Relaxed crystal structures

Li2LaAlSe4 (I-42m), relaxed in r2SCAN:
{"group": "I-42m", "cell": {"a": 6.891, "c": 7.735}, "sites": [["Al", "2a", 0, 0, 0], ["La", "2b", 0, 0, 0.5], ["Li", "4d", 0, 0.5, 0.25], ["Se", "8i", 0.2023, 0.2023, 0.1715]]}

NaMg2AlSe4 (Pmn21), relaxed in r2SCAN:
{"group": "Pmn2_1", "cell": {"a": 8.776, "b": 7.114, "c": 6.788}, "sites": [["Mg", "4b", 0.2539, 0.3301, 0.98], ["Na", "2a", 0, 0.8406, 0.9703], ["Al", "2a", 0, 0.1815, 0.4829], ["Se", "4b", 0.2229, 0.3294, 0.3576], ["Se", "2a", 0, 0.2154, 0.833], ["Se", "2a", 0, 0.8551, 0.3931]]}

NaCa2AlSe4 (Pmn21), relaxed in r2SCAN:
{"group": "Pmn2_1", "cell": {"a": 11.332, "b": 5.994, "c": 5.997}, "sites": [["Ca", "4b", 0.2501, 0.2486, 0.92], ["Na", "2a", 0, 0.7384, 0.9401], ["Al", "2a", 0, 0.1595, 0.5159], ["Se", "4b", 0.2069, 0.2553, 0.4166], ["Se", "2a", 0, 0.238, 0.9042], ["Se", "2a", 0, 0.7703, 0.4406]]}

Li2ScAlS4 (C2), relaxed in r2SCAN:
{"group": "C2", "cell": {"a": 7.38, "b": 7.415, "c": 6.298, "beta": 125.83}, "sites": [["Al", "2a", 0, 0.055, 0], ["Li", "2a", 0, 0.5031, 0], ["Sc", "2b", 0, 0.2407, 0.5], ["Li", "2b", 0, 0.7427, 0.5], ["S", "4c", 0.2225, -0.0108, 0.445], ["S", "4c", 0.2407, 0.2411, -0.0094]]}

Na2ScAlS4 (P2/m), relaxed in r2SCAN:
{"group": "P2/m", "cell": {"a": 6.367, "b": 3.646, "c": 6.876, "beta": 107.98}, "sites": [["Na", "1a", 0, 0, 0], ["Na", "1e", 0.5, 0.5, 0], ["Sc", "1f", 0, 0.5, 0.5], ["Al", "1g", 0.5, 0, 0.5], ["S", "2m", 0.2497, 0, 0.714], ["S", "2n", 0.2782, 0.5, 0.294]]}

NaCaMgAlS4 (Pc), relaxed in r2SCAN:
{"group": "Pn", "cell": {"a": 9.159, "b": 6.789, "c": 6.227, "beta": 89.89}, "sites": [["Al", "2a", 0, 0.1794, 0.5], ["Na", "2a", 0.9975, 0.8239, 0.9586], ["Ca", "2a", 0.254, 0.317, 0.9611], ["Mg", "2a", 0.745, 0.3164, 0.9894], ["S", "2a", 0.2125, 0.3303, 0.4088], ["S", "2a", 0.7845, 0.2923, 0.3772], ["S", "2a", 0.9807, 0.2138, 0.8571], ["S", "2a", 0.0191, 0.858, 0.4103]]}

NaCaMgAlS4 (Pc), relaxed in r2SCAN:
{"group": "Pn", "cell": {"a": 10.16, "b": 5.785, "c": 5.79, "beta": 89.91}, "sites": [["Al", "2a", 0, 0.1746, 0.515], ["Na", "2a", 0.0003, 0.749, 0.9467], ["Ca", "2a", 0.2502, 0.253, 0.9414], ["Mg", "2a", 0.7503, 0.2894, 0.9783], ["S", "2a", 0.2127, 0.282, 0.4313], ["S", "2a", 0.7872, 0.2557, 0.4083], ["S", "2a", 0.9844, 0.2454, 0.8956], ["S", "2a", 0.016, 0.7944, 0.4407]]}

NaSrCdAlS4 (Pc), relaxed in r2SCAN:
{"group": "Pn", "cell": {"a": 10.396, "b": 6.055, "c": 6.084, "beta": 89.5}, "sites": [["Al", "2a", 0, 0.1748, 0.52], ["Na", "2a", -0.0023, 0.7599, 0.9507], ["Sr", "2a", 0.2492, 0.2551, 0.957], ["Cd", "2a", 0.7494, 0.2916, 0.9979], ["S", "2a", 0.2065, 0.2872, 0.4442], ["S", "2a", 0.7934, 0.2554, 0.4159], ["S", "2a", 0.9793, 0.2391, 0.8833], ["S", "2a", 0.0204, 0.8145, 0.4337]]}

KCaCdAlS4 (Pc), relaxed in r2SCAN:
{"group": "Pn", "cell": {"a": 10.073, "b": 6.283, "c": 6.319, "beta": 89.68}, "sites": [["Al", "2a", 0, 0.1837, 0.53], ["K", "2a", -0.0009, 0.7604, 0.9779], ["Ca", "2a", 0.2504, 0.2804, 0.9834], ["Cd", "2a", 0.7495, 0.3023, 1.0101], ["S", "2a", 0.2002, 0.3028, 0.4213], ["S", "2a", 0.7982, 0.283, 0.4115], ["S", "2a", 0.9874, 0.2521, 0.8792], ["S", "2a", 0.0131, 0.8319, 0.4669]]}

LiCaMgAlS4 (Pc), relaxed in PBEsol:
{"group": "Pn", "cell": {"a": 9.847, "b": 5.538, "c": 5.597, "beta": 89.8}, "sites": [["Al", "2a", 0, 0.1813, 0.53], ["Ca", "2a", 0.0002, 0.7439, 0.9766], ["Li", "2a", 0.25, 0.2689, 0.9814], ["Mg", "2a", 0.7501, 0.2669, 0.9787], ["S", "2a", 0.22, 0.2656, 0.4334], ["S", "2a", 0.7801, 0.2679, 0.4378], ["S", "2a", 0.9981, 0.243, 0.9308], ["S", "2a", 0.0019, 0.7748, 0.4722]]}

NaCaHgAlS4 (Pc), relaxed in PBEsol:
{"group": "Pn", "cell": {"a": 10.222, "b": 5.834, "c": 5.87, "beta": 89.43}, "sites": [["Al", "2a", 0, 0.1729, 0.515], ["Na", "2a", -0.0005, 0.7507, 0.9466], ["Ca", "2a", 0.2498, 0.2567, 0.9466], ["Hg", "2a", 0.7501, 0.2901, 0.9868], ["S", "2a", 0.2119, 0.2666, 0.4304], ["S", "2a", 0.7878, 0.2543, 0.4267], ["S", "2a", 0.9887, 0.2448, 0.8933], ["S", "2a", 0.0116, 0.794, 0.4355]]}

LiCaMgAlS4 (Pc), relaxed in r2SCAN:
{"group": "Pn", "cell": {"a": 8.551, "b": 6.785, "c": 6.271, "beta": 90.1}, "sites": [["Al", "2a", 0, 0.1813, 0.53], ["Ca", "2a", -0.0023, 0.831, 0.9992], ["Li", "2a", 0.2533, 0.3313, 1.0181], ["Mg", "2a", 0.7465, 0.3302, 1.0196], ["S", "2a", 0.2149, 0.3301, 0.4027], ["S", "2a", 0.7818, 0.326, 0.4064], ["S", "2a", 0.9984, 0.2166, 0.8867], ["S", "2a", 0.003, 0.8546, 0.4485]]}

Na2CaMg3Al2S8 (P1), relaxed in r2SCAN:
{"group": "P1", "cell": {"a": 8.627, "b": 6.85, "c": 6.418, "alpha": 89.85, "beta": 90.01, "gamma": 90.35}, "sites": [["Al", "1a", 0, 0.181, 0.5], ["Al", "1a", 0.5086, 0.8186, -0.008], ["Na", "1a", -0.0096, 0.8291, 0.9765], ["Na", "1a", 0.5133, 0.1582, 0.4707], ["Ca", "1a", 0.2614, 0.3281, 0.9769], ["Mg", "1a", 0.752, 0.3286, 0.9934], ["Mg", "1a", 0.7571, 0.6717, 0.4876], ["Mg", "1a", 0.248, 0.6816, 0.49], ["S", "1a", 0.2245, 0.3296, 0.4063], ["S", "1a", 0.7907, 0.3344, 0.3698], ["S", "1a", 0.716, 0.6605, 0.8657], ["S", "1a", 0.2807, 0.7094, 0.8683], ["S", "1a", 0.9856, 0.2023, 0.8471], ["S", "1a", 0.5043, 0.7745, 0.3411], ["S", "1a", 0.0011, 0.8586, 0.4088], ["S", "1a", 0.5266, 0.1351, 0.9057]]}

Na2CaMg3Al2S8 (P1), relaxed in r2SCANh:
{"group": "P1", "cell": {"a": 8.62, "b": 6.867, "c": 6.418, "alpha": 89.8, "beta": 90, "gamma": 90.38}, "sites": [["Al", "1a", 0, 0.181, 0.5], ["Al", "1a", 0.5085, 0.8174, 0.9923], ["Na", "1a", 0.99, 0.8284, 0.9768], ["Na", "1a", 0.5135, 0.1583, 0.4715], ["Ca", "1a", 0.2615, 0.3269, 0.9769], ["Mg", "1a", 0.752, 0.3273, 0.9934], ["Mg", "1a", 0.7571, 0.6717, 0.4878], ["Mg", "1a", 0.2481, 0.6816, 0.4902], ["S", "1a", 0.2244, 0.3302, 0.4068], ["S", "1a", 0.7912, 0.3351, 0.3698], ["S", "1a", 0.7154, 0.6586, 0.866], ["S", "1a", 0.2806, 0.7075, 0.8689], ["S", "1a", 0.9855, 0.2007, 0.847], ["S", "1a", 0.5044, 0.7755, 0.3415], ["S", "1a", 0.0012, 0.8595, 0.4093], ["S", "1a", 0.5266, 0.1332, 0.9062]]}
